Relaxed structures from a DFT study of BCl3 adsorbed on bare Ta(110)

They can include metastable forms and reference structures, such as a clean host or a free molecule. Learned potentials proposed many of the starting structures, and made any amorphous part.

A slab (BCl3Ta64), relaxed in r2SCAN+rVV10 with the first 32 atoms held:
68
Lattice="11.4097 0 0 -3.8032 10.7572 0 0 0 28" pbc="T T F"
Ta 0.951 1.345 5
Ta 3.803 1.345 5
Ta 6.656 1.345 5
Ta 9.508 1.345 5
Ta 0 4.034 5
Ta 2.852 4.034 5
Ta 5.705 4.034 5
Ta 8.557 4.034 5
Ta -0.951 6.723 5
Ta 1.902 6.723 5
Ta 4.754 6.723 5
Ta 7.606 6.723 5
Ta -1.902 9.412 5
Ta 0.951 9.412 5
Ta 3.803 9.412 5
Ta 6.656 9.412 5
Ta 0 0 7.329
Ta 2.852 0 7.329
Ta 5.705 0 7.329
Ta 8.557 0 7.329
Ta -0.951 2.689 7.329
Ta 1.902 2.689 7.329
Ta 4.754 2.689 7.329
Ta 7.606 2.689 7.329
Ta -1.902 5.379 7.329
Ta 0.951 5.379 7.329
Ta 3.803 5.379 7.329
Ta 6.656 5.379 7.329
Ta -2.852 8.068 7.329
Ta 0 8.068 7.329
Ta 2.852 8.068 7.329
Ta 5.705 8.068 7.329
Ta 0.949 1.346 9.63
Ta 3.796 1.346 9.631
Ta 9.505 1.352 9.639
Ta -0.008 4.035 9.639
Ta 5.695 4.042 9.648
Ta 1.913 6.714 9.65
Ta 7.596 6.73 9.648
Ta -1.905 9.419 9.631
Ta 3.816 9.405 9.65
Ta 6.655 1.347 9.656
Ta 2.859 4.042 9.657
Ta 8.552 4.038 9.663
Ta -0.953 6.724 9.656
Ta 4.769 6.713 9.693
Ta 0.96 9.406 9.653
Ta 6.651 9.404 9.657
Ta 4.735 2.697 11.842
Ta 2.82 8.091 11.839
Ta 8.544 8.083 11.842
Ta 2.84 0.009 11.88
Ta 5.671 0.02 11.894
Ta 8.542 0.025 11.865
Ta 11.4 0.002 11.852
Ta 7.653 2.641 11.892
Ta -0.938 2.68 11.897
Ta 1.897 2.698 11.852
Ta -1.841 5.35 11.892
Ta 0.922 5.385 11.865
Ta -0.03 8.093 11.894
Ta 6.629 5.397 11.977
Ta 3.798 5.356 12.113
Ta 5.724 8.08 12.113
B 5.446 6.234 13.929
Cl 6.909 5.199 14.546
Cl 3.856 5.483 14.637
Cl 5.623 7.983 14.637

A slab (BCl3Ta64), relaxed in r2SCAN+rVV10 with the first 32 atoms held:
68
Lattice="11.4097 0 0 -3.8032 10.7572 0 0 0 28" pbc="T T F"
Ta 0.951 1.345 5
Ta 3.803 1.345 5
Ta 6.656 1.345 5
Ta 9.508 1.345 5
Ta 0 4.034 5
Ta 2.852 4.034 5
Ta 5.705 4.034 5
Ta 8.557 4.034 5
Ta -0.951 6.723 5
Ta 1.902 6.723 5
Ta 4.754 6.723 5
Ta 7.606 6.723 5
Ta -1.902 9.412 5
Ta 0.951 9.412 5
Ta 3.803 9.412 5
Ta 6.656 9.412 5
Ta 0 0 7.329
Ta 2.852 0 7.329
Ta 5.705 0 7.329
Ta 8.557 0 7.329
Ta -0.951 2.689 7.329
Ta 1.902 2.689 7.329
Ta 4.754 2.689 7.329
Ta 7.606 2.689 7.329
Ta -1.902 5.379 7.329
Ta 0.951 5.379 7.329
Ta 3.803 5.379 7.329
Ta 6.656 5.379 7.329
Ta -2.852 8.068 7.329
Ta 0 8.068 7.329
Ta 2.852 8.068 7.329
Ta 5.705 8.068 7.329
Ta 0.953 1.343 9.631
Ta 3.807 1.338 9.639
Ta 9.515 1.344 9.631
Ta 0.003 4.028 9.63
Ta 5.693 4.042 9.649
Ta 1.912 6.716 9.648
Ta 7.595 6.733 9.649
Ta -1.894 9.412 9.639
Ta 3.814 9.405 9.648
Ta 6.656 1.343 9.657
Ta 2.857 4.043 9.657
Ta 8.548 4.041 9.653
Ta -0.949 6.723 9.657
Ta 4.74 6.734 9.694
Ta 0.956 9.409 9.664
Ta 6.649 9.405 9.657
Ta 0.964 5.363 11.843
Ta 6.687 5.357 11.837
Ta 4.774 10.752 11.843
Ta 2.84 0.01 11.897
Ta 5.658 0.048 11.892
Ta -0.938 2.681 11.881
Ta 1.912 2.688 11.852
Ta 4.77 2.666 11.864
Ta 7.64 2.67 11.895
Ta -1.872 5.353 11.894
Ta -2.824 8.061 11.864
Ta -0.061 8.096 11.892
Ta -3.799 10.748 11.852
Ta 2.882 8.048 11.974
Ta 3.784 5.368 12.114
Ta 5.709 8.091 12.114
B 4.06 7.216 13.929
Cl 2.589 8.253 14.538
Cl 3.879 5.468 14.64
Cl 5.647 7.973 14.639

A slab (BCl3Ta64), relaxed in r2SCAN+rVV10 with the first 32 atoms held:
68
Lattice="11.4097 0 0 -3.8032 10.7572 0 0 0 28" pbc="T T F"
Ta 0.951 1.345 5
Ta 3.803 1.345 5
Ta 6.656 1.345 5
Ta 9.508 1.345 5
Ta 0 4.034 5
Ta 2.852 4.034 5
Ta 5.705 4.034 5
Ta 8.557 4.034 5
Ta -0.951 6.723 5
Ta 1.902 6.723 5
Ta 4.754 6.723 5
Ta 7.606 6.723 5
Ta -1.902 9.412 5
Ta 0.951 9.412 5
Ta 3.803 9.412 5
Ta 6.656 9.412 5
Ta 0 0 7.329
Ta 2.852 0 7.329
Ta 5.705 0 7.329
Ta 8.557 0 7.329
Ta -0.951 2.689 7.329
Ta 1.902 2.689 7.329
Ta 4.754 2.689 7.329
Ta 7.606 2.689 7.329
Ta -1.902 5.379 7.329
Ta 0.951 5.379 7.329
Ta 3.803 5.379 7.329
Ta 6.656 5.379 7.329
Ta -2.852 8.068 7.329
Ta 0 8.068 7.329
Ta 2.852 8.068 7.329
Ta 5.705 8.068 7.329
Ta 0.946 1.338 9.619
Ta 6.673 1.34 9.64
Ta 9.522 1.341 9.638
Ta 3.803 1.35 9.639
Ta 0.005 4.036 9.638
Ta 2.842 4.019 9.632
Ta 8.575 4.032 9.641
Ta -0.961 6.739 9.64
Ta -1.909 9.425 9.638
Ta 0.942 9.429 9.641
Ta 6.663 9.423 9.621
Ta 5.708 4.036 9.71
Ta 1.902 6.726 9.71
Ta 4.751 6.719 9.65
Ta 7.6 6.723 9.651
Ta 3.805 9.407 9.651
Ta 5.676 0.034 11.836
Ta -1.86 5.362 11.836
Ta 0.009 0.013 11.884
Ta 2.82 0.041 11.888
Ta 7.727 2.626 11.896
Ta -0.901 2.672 11.888
Ta 1.894 2.679 11.883
Ta 3.747 5.3 11.88
Ta 5.754 8.137 11.923
Ta 8.55 8.077 11.886
Ta -0.1 8.16 11.896
Ta 4.765 10.754 11.886
Ta 4.761 2.639 11.961
Ta 0.901 5.368 11.961
Ta 6.676 5.46 11.995
Ta 2.922 8.114 11.995
B 4.779 6.76 13.277
Cl 6.298 3.6 13.747
Cl 1.294 7.138 13.747
Cl 4.08 5.77 14.619

A slab (BCl3Ta64), relaxed in r2SCAN+rVV10 with the first 32 atoms held:
68
Lattice="11.4097 0 0 -3.8032 10.7572 0 0 0 28" pbc="T T F"
Ta 0.951 1.345 5
Ta 3.803 1.345 5
Ta 6.656 1.345 5
Ta 9.508 1.345 5
Ta 0 4.034 5
Ta 2.852 4.034 5
Ta 5.705 4.034 5
Ta 8.557 4.034 5
Ta -0.951 6.723 5
Ta 1.902 6.723 5
Ta 4.754 6.723 5
Ta 7.606 6.723 5
Ta -1.902 9.412 5
Ta 0.951 9.412 5
Ta 3.803 9.412 5
Ta 6.656 9.412 5
Ta 0 0 7.329
Ta 2.852 0 7.329
Ta 5.705 0 7.329
Ta 8.557 0 7.329
Ta -0.951 2.689 7.329
Ta 1.902 2.689 7.329
Ta 4.754 2.689 7.329
Ta 7.606 2.689 7.329
Ta -1.902 5.379 7.329
Ta 0.951 5.379 7.329
Ta 3.803 5.379 7.329
Ta 6.656 5.379 7.329
Ta -2.852 8.068 7.329
Ta 0 8.068 7.329
Ta 2.852 8.068 7.329
Ta 5.705 8.068 7.329
Ta 0.94 1.344 9.632
Ta 6.662 1.345 9.619
Ta 9.51 1.339 9.611
Ta 0.001 4.047 9.649
Ta 5.693 4.032 9.638
Ta 8.548 4.03 9.645
Ta -0.965 6.723 9.637
Ta 4.767 6.725 9.633
Ta 7.604 6.736 9.64
Ta 3.818 9.402 9.629
Ta 3.797 1.349 9.655
Ta 2.845 4.039 9.697
Ta 1.9 6.714 9.682
Ta -1.904 9.414 9.655
Ta 0.961 9.415 9.683
Ta 6.664 9.411 9.661
Ta 10.443 2.658 11.835
Ta 4.786 10.745 11.839
Ta 0.012 0.028 11.904
Ta 2.804 0.06 11.872
Ta 5.78 0.091 11.945
Ta 1.839 2.63 11.947
Ta 7.58 2.646 11.893
Ta 4.78 2.671 11.868
Ta 9.441 5.327 11.877
Ta 6.623 5.369 11.857
Ta 3.852 5.451 11.95
Ta -2.806 8.046 11.921
Ta 5.71 8.034 11.904
Ta 0.008 8.085 11.943
Ta 2.939 8.072 11.895
Ta 0.827 5.436 11.967
B -0.959 6.68 13.38
Cl 2.461 4.321 13.749
Cl 1.386 9.2 13.759
Cl -1.083 6.559 15.141

A slab (BCl3Ta64), relaxed in rev-vdW-DF2 with the first 32 atoms held:
68
Lattice="11.4314 0 0 -3.8105 10.7776 0 0 0 28.0532" pbc="T T F"
Ta 0.953 1.348 5.01
Ta 3.81 1.348 5.01
Ta 6.669 1.348 5.01
Ta 9.526 1.348 5.01
Ta 0 4.042 5.01
Ta 2.857 4.042 5.01
Ta 5.716 4.042 5.01
Ta 8.573 4.042 5.01
Ta -0.953 6.736 5.01
Ta 1.906 6.736 5.01
Ta 4.763 6.736 5.01
Ta 7.621 6.736 5.01
Ta -1.906 9.43 5.01
Ta 0.953 9.43 5.01
Ta 3.81 9.43 5.01
Ta 6.669 9.43 5.01
Ta 0 0 7.343
Ta 2.857 0 7.343
Ta 5.716 0 7.343
Ta 8.573 0 7.343
Ta -0.953 2.694 7.343
Ta 1.906 2.694 7.343
Ta 4.763 2.694 7.343
Ta 7.621 2.694 7.343
Ta -1.906 5.389 7.343
Ta 0.953 5.389 7.343
Ta 3.81 5.389 7.343
Ta 6.669 5.389 7.343
Ta -2.857 8.083 7.343
Ta 0 8.083 7.343
Ta 2.857 8.083 7.343
Ta 5.716 8.083 7.343
Ta 7.623 6.736 9.649
Ta 0.967 1.341 9.67
Ta 9.528 1.347 9.672
Ta 3.795 1.358 9.71
Ta 6.653 1.356 9.674
Ta 0.008 4.036 9.683
Ta 2.868 4.031 9.67
Ta 5.708 4.033 9.673
Ta 8.581 4.04 9.658
Ta -0.947 6.729 9.658
Ta 1.906 6.734 9.672
Ta 4.768 6.734 9.651
Ta -1.899 9.441 9.674
Ta 0.939 9.442 9.674
Ta 3.8 9.438 9.671
Ta 6.673 9.426 9.651
Ta 7.649 2.694 11.885
Ta 10.425 2.718 11.907
Ta 0.913 5.431 11.907
Ta 3.824 5.383 11.864
Ta 6.668 5.38 11.87
Ta 9.516 5.398 11.915
Ta -2.85 8.086 11.869
Ta 0.011 8.056 11.884
Ta 2.883 8.065 11.91
Ta 5.726 8.076 11.895
Ta -3.798 10.768 11.864
Ta 1.944 10.751 11.871
Ta 4.789 10.76 11.909
Ta 1.93 2.676 12.002
Ta 4.766 2.708 12.111
Ta -0.963 10.773 12.111
B 3.139 1.822 13.946
Cl 1.675 2.859 14.587
Cl 2.961 0.066 14.657
Cl 4.736 2.573 14.654

A slab (BCl3Ta64), relaxed in vdW-DF2 with the first 32 atoms held:
68
Lattice="11.7143 0 0 -3.9048 11.0444 0 0 0 28.7476" pbc="T T F"
Ta 0.976 1.381 5.134
Ta 3.905 1.381 5.134
Ta 6.834 1.381 5.134
Ta 9.762 1.381 5.134
Ta 0 4.142 5.134
Ta 2.928 4.142 5.134
Ta 5.857 4.142 5.134
Ta 8.786 4.142 5.134
Ta -0.976 6.902 5.134
Ta 1.953 6.902 5.134
Ta 4.881 6.902 5.134
Ta 7.809 6.902 5.134
Ta -1.953 9.663 5.134
Ta 0.976 9.663 5.134
Ta 3.905 9.663 5.134
Ta 6.834 9.663 5.134
Ta 0 0 7.525
Ta 2.928 0 7.525
Ta 5.857 0 7.525
Ta 8.786 0 7.525
Ta -0.976 2.761 7.525
Ta 1.953 2.761 7.525
Ta 4.881 2.761 7.525
Ta 7.809 2.761 7.525
Ta -1.953 5.523 7.525
Ta 0.976 5.523 7.525
Ta 3.905 5.523 7.525
Ta 6.834 5.523 7.525
Ta -2.928 8.283 7.525
Ta 0 8.283 7.525
Ta 2.928 8.283 7.525
Ta 5.857 8.283 7.525
Ta 0.994 1.376 9.909
Ta 6.82 1.391 9.908
Ta 9.763 1.38 9.912
Ta 0.007 4.137 9.916
Ta 2.939 4.126 9.909
Ta 5.849 4.133 9.912
Ta 8.794 4.139 9.897
Ta -0.971 6.896 9.897
Ta 1.953 6.902 9.912
Ta 4.888 6.9 9.888
Ta 7.812 6.901 9.889
Ta -1.946 9.674 9.912
Ta 0.962 9.673 9.908
Ta 3.896 9.67 9.911
Ta 6.838 9.658 9.888
Ta 3.891 1.39 9.96
Ta 3.921 5.52 12.149
Ta -3.897 11.029 12.15
Ta 1.996 11.013 12.142
Ta 7.838 2.761 12.171
Ta 10.689 2.788 12.186
Ta 6.834 5.511 12.16
Ta 9.755 5.527 12.205
Ta 0.935 5.56 12.186
Ta -2.918 8.287 12.16
Ta 0.009 8.256 12.171
Ta 2.955 8.27 12.2
Ta 5.867 8.276 12.184
Ta 4.903 11.025 12.201
Ta 2.007 2.722 12.286
Ta 4.888 2.796 12.409
Ta -1.006 11.027 12.408
B 3.181 1.891 14.329
Cl 3.042 0.09 15.04
Cl 4.833 2.625 15.039
Cl 1.726 2.92 15.027

A slab (BCl3Ta64), relaxed in rev-vdW-DF2 with the first 32 atoms held:
68
Lattice="11.4314 0 0 -3.8105 10.7776 0 0 0 28.0532" pbc="T T F"
Ta 0.953 1.348 5.01
Ta 3.81 1.348 5.01
Ta 6.669 1.348 5.01
Ta 9.526 1.348 5.01
Ta 0 4.042 5.01
Ta 2.857 4.042 5.01
Ta 5.716 4.042 5.01
Ta 8.573 4.042 5.01
Ta -0.953 6.736 5.01
Ta 1.906 6.736 5.01
Ta 4.763 6.736 5.01
Ta 7.621 6.736 5.01
Ta -1.906 9.43 5.01
Ta 0.953 9.43 5.01
Ta 3.81 9.43 5.01
Ta 6.669 9.43 5.01
Ta 0 0 7.343
Ta 2.857 0 7.343
Ta 5.716 0 7.343
Ta 8.573 0 7.343
Ta -0.953 2.694 7.343
Ta 1.906 2.694 7.343
Ta 4.763 2.694 7.343
Ta 7.621 2.694 7.343
Ta -1.906 5.389 7.343
Ta 0.953 5.389 7.343
Ta 3.81 5.389 7.343
Ta 6.669 5.389 7.343
Ta -2.857 8.083 7.343
Ta 0 8.083 7.343
Ta 2.857 8.083 7.343
Ta 5.716 8.083 7.343
Ta 6.673 1.348 9.641
Ta 9.53 1.342 9.634
Ta 0.946 1.345 9.653
Ta 3.806 1.352 9.674
Ta 2.849 4.047 9.719
Ta 5.702 4.042 9.658
Ta 8.564 4.036 9.657
Ta 0.001 4.054 9.667
Ta -0.967 6.737 9.654
Ta 1.905 6.726 9.7
Ta 4.776 6.736 9.652
Ta 7.619 6.748 9.66
Ta -1.906 9.428 9.675
Ta 0.964 9.433 9.698
Ta 3.827 9.419 9.65
Ta 6.678 9.428 9.678
Ta 0.007 0.023 11.918
Ta 2.807 0.063 11.886
Ta 4.799 2.67 11.884
Ta 7.603 2.655 11.908
Ta 10.467 2.669 11.858
Ta 9.457 5.342 11.896
Ta 6.638 5.376 11.882
Ta -2.81 8.06 11.945
Ta 2.957 8.072 11.914
Ta 5.729 8.051 11.918
Ta 4.79 10.767 11.862
Ta 5.774 0.073 11.966
Ta 1.855 2.648 11.969
Ta 3.856 5.445 11.973
Ta 0.82 5.454 11.989
Ta 0.007 8.114 11.966
B -0.961 6.695 13.406
Cl 2.399 4.382 13.792
Cl 1.472 9.149 13.796
Cl -1.055 6.59 15.177

A slab (BCl3Ta64), relaxed in vdW-DF2 with the first 32 atoms held:
68
Lattice="11.7143 0 0 -3.9048 11.0444 0 0 0 28.7476" pbc="T T F"
Ta 0.976 1.381 5.134
Ta 3.905 1.381 5.134
Ta 6.834 1.381 5.134
Ta 9.762 1.381 5.134
Ta 0 4.142 5.134
Ta 2.928 4.142 5.134
Ta 5.857 4.142 5.134
Ta 8.786 4.142 5.134
Ta -0.976 6.902 5.134
Ta 1.953 6.902 5.134
Ta 4.881 6.902 5.134
Ta 7.809 6.902 5.134
Ta -1.953 9.663 5.134
Ta 0.976 9.663 5.134
Ta 3.905 9.663 5.134
Ta 6.834 9.663 5.134
Ta 0 0 7.525
Ta 2.928 0 7.525
Ta 5.857 0 7.525
Ta 8.786 0 7.525
Ta -0.976 2.761 7.525
Ta 1.953 2.761 7.525
Ta 4.881 2.761 7.525
Ta 7.809 2.761 7.525
Ta -1.953 5.523 7.525
Ta 0.976 5.523 7.525
Ta 3.905 5.523 7.525
Ta 6.834 5.523 7.525
Ta -2.928 8.283 7.525
Ta 0 8.283 7.525
Ta 2.928 8.283 7.525
Ta 5.857 8.283 7.525
Ta 0.97 1.38 9.892
Ta 3.9 1.386 9.909
Ta 6.838 1.382 9.879
Ta 9.766 1.375 9.869
Ta 5.843 4.142 9.893
Ta 8.776 4.136 9.895
Ta -0.001 4.155 9.904
Ta -0.988 6.905 9.897
Ta 1.951 6.894 9.941
Ta 4.893 6.902 9.892
Ta 7.808 6.914 9.898
Ta -1.952 9.662 9.911
Ta 0.989 9.666 9.943
Ta 3.922 9.651 9.886
Ta 6.844 9.661 9.916
Ta 2.917 4.148 9.961
Ta 10.72 2.73 12.143
Ta 4.915 11.032 12.146
Ta 0.011 0.024 12.206
Ta 2.873 0.075 12.163
Ta 4.925 2.728 12.164
Ta 7.79 2.719 12.196
Ta 6.794 5.503 12.167
Ta 9.689 5.483 12.197
Ta 5.873 8.246 12.207
Ta -2.884 8.267 12.222
Ta 3.046 8.268 12.196
Ta 5.922 0.085 12.261
Ta 1.892 2.709 12.262
Ta 0.818 5.599 12.271
Ta 3.953 5.587 12.267
Ta -0.008 8.307 12.274
B -0.95 6.826 13.725
Cl 2.441 4.505 14.16
Cl 1.533 9.381 14.169
Cl -1.053 6.741 15.517
